Relaxed crystal structures

NaHS·H2O (C2/m), relaxed in rev-vdW-DF2:
{"group": "C2/m", "cell": {"a": 9.47, "b": 10.076, "c": 3.948, "beta": 106.53}, "sites": [["Na", "4g", 0, 0.181, 0], ["O", "4h", 0, 0.3046, 0.5], ["H", "4i", 0.269, 0, 0.8526], ["H", "8j", 0.086, 0.3657, 0.59], ["S", "4i", 0.2344, 0, 0.1637]]}

NaH (Fm-3m), relaxed in rev-vdW-DF2:
{"group": "Fm-3m", "cell": {"a": 4.81}, "sites": [["Na", "4a", 0, 0, 0], ["H", "4b", 0.5, 0.5, 0.5]]}

NaH (P63/mmc), relaxed in rev-vdW-DF2:
{"group": "P6_3/mmc", "cell": {"a": 3.953, "c": 4.866}, "sites": [["Na", "2c", "1/3", "2/3", 0.25], ["H", "2d", "1/3", "2/3", 0.75]]}

Na3HS (Pm-3m), relaxed in rev-vdW-DF2:
{"group": "Pm-3m", "cell": {"a": 4.394}, "sites": [["S", "1a", 0, 0, 0], ["H", "1b", 0.5, 0.5, 0.5], ["Na", "3c", 0, 0.5, 0.5]]}

Na3HS (Cmcm), relaxed in rev-vdW-DF2:
{"group": "Cmcm", "cell": {"a": 3.933, "b": 11.557, "c": 8.5}, "sites": [["H", "4a", 0, 0, 0], ["S", "4c", 0, 0.2567, 0.25], ["Na", "4c", 0, 0.9226, 0.25], ["Na", "8f", 0, 0.6478, 0.0583]]}

Na3HS (R-3c), relaxed in rev-vdW-DF2:
{"group": "R-3c", "cell": {"a": 6.361, "c": 14.991}, "sites": [["Na", "18e", 0.4387, 0, 0.25], ["H", "6b", 0, 0, 0], ["S", "6a", 0, 0, 0.25]]}

Na3HO (R3c), relaxed in rev-vdW-DF2:
{"group": "R3c", "cell": {"a": 5.94, "c": 15.69}, "sites": [["O", "6a", 0, 0, 0.002], ["H", "6a", 0, 0, 0.2863], ["Na", "18b", 0.6364, 0.0203, 0.2406]]}

Na3HO (R-3), relaxed in rev-vdW-DF2:
{"group": "R-3", "cell": {"a": 6.015, "c": 15.822}, "sites": [["O", "6c", 0, 0, 0.1501], ["H", "6c", 0, 0, 0.3622], ["Na", "18f", 0.3071, 0.019, 0.2423]]}

Na3HO (P63mc), relaxed in rev-vdW-DF2:
{"group": "P6_3mc", "cell": {"a": 3.855, "c": 12.383}, "sites": [["O", "2a", 0, 0, 0], ["Na", "2a", 0, 0, 0.1992], ["Na", "2b", "1/3", "2/3", 0.0458], ["H", "2b", "1/3", "2/3", 0.2343], ["Na", "2b", "1/3", "2/3", 0.4178]]}

NaHS (P21/m), relaxed in rev-vdW-DF2:
{"group": "P2_1/m", "cell": {"a": 5.93, "b": 4.469, "c": 3.899, "beta": 100.37}, "sites": [["Na", "2e", 0.768, 0.25, 0.2388], ["S", "2e", 0.2508, 0.25, 0.2412], ["H", "2e", 0.3965, 0.25, 0.5532]]}

Na2O (Fm-3m), relaxed in rev-vdW-DF2:
{"group": "Fm-3m", "cell": {"a": 5.547}, "sites": [["O", "4a", 0, 0, 0], ["Na", "8c", 0.25, 0.25, 0.25]]}

Na4H(OH)3 (P1), relaxed in r2SCAN+rVV10:
{"group": "P1", "cell": {"a": 4.748, "b": 4.813, "c": 5.081, "alpha": 100, "beta": 83.42, "gamma": 90.87}, "sites": [["O", "1a", 0.5, 0, 0], ["O", "1a", 0.0041, 0.4973, -0.0495], ["O", "1a", 0.4473, 0.5704, 0.5013], ["Na", "1a", 1.0029, -0.0148, 0.0105], ["Na", "1a", 0.4912, 0.4872, 0.0385], ["Na", "1a", 0.4553, 0.0635, 0.4541], ["Na", "1a", 0.9359, 0.5651, 0.4262], ["H", "1a", 0.9561, 0.0687, 0.4957], ["H", "1a", 0.5447, -0.1201, 0.8275], ["H", "1a", 0.9688, 0.3487, 0.8021], ["H", "1a", 0.3125, 0.5682, 0.6595]]}

Na5H3O (Cm), relaxed in rev-vdW-DF2:
{"group": "Im", "cell": {"a": 8.814, "b": 4.417, "c": 7.817, "beta": 92.02}, "sites": [["O", "2a", 0, 0, 0], ["H", "2a", 0.8181, 0, 0.4213], ["H", "2a", 0.1569, 0, 0.6089], ["H", "2a", 0.6516, 0, 0.7964], ["Na", "2a", 0.5379, 0, 0.534], ["Na", "2a", 0.9104, 0, 0.7213], ["Na", "2a", 0.2333, 0, 0.8881], ["Na", "2a", 0.7524, 0, 0.0658], ["Na", "2a", 0.0604, 0, 0.3021]]}

Na4H2O (R-3m), relaxed in rev-vdW-DF2:
{"group": "R-3m", "cell": {"a": 3.917, "c": 24.588}, "sites": [["O", "3a", 0, 0, 0], ["Na", "6c", 0, 0, 0.1146], ["H", "6c", 0, 0, 0.2133], ["Na", "6c", 0, 0, 0.3035]]}

Na3HO (R-3m), relaxed in rev-vdW-DF2:
{"group": "R-3m", "cell": {"a": 3.92, "c": 34.152}, "sites": [["Na", "6c", 0, 0, 0.0683], ["H", "6c", 0, 0, 0.1332], ["Na", "6c", 0, 0, 0.2042], ["O", "6c", 0, 0, 0.2862], ["Na", "6c", 0, 0, 0.3568]]}

NaH (P63/mmc), relaxed in r2SCAN:
{"group": "P6_3/mmc", "cell": {"a": 3.343, "c": 11.359}, "sites": [["H", "2a", 0, 0, 0], ["H", "2d", "1/3", "2/3", 0.75], ["Na", "4f", "1/3", "2/3", 0.122]]}

NaHS (R3m), relaxed in rev-vdW-DF2:
{"group": "R3m", "cell": {"a": 4.443, "c": 8.901}, "sites": [["Na", "3a", 0, 0, 0], ["S", "3a", 0, 0, 0.4899], ["H", "3a", 0, 0, 0.6426]]}

Na3HO (R3c), relaxed in r2SCAN:
{"group": "R3c", "cell": {"a": 5.903, "c": 15.555}, "sites": [["O", "6a", 0, 0, 0.002], ["H", "6a", 0, 0, 0.2868], ["Na", "18b", 0.6349, 0.0214, 0.2402]]}
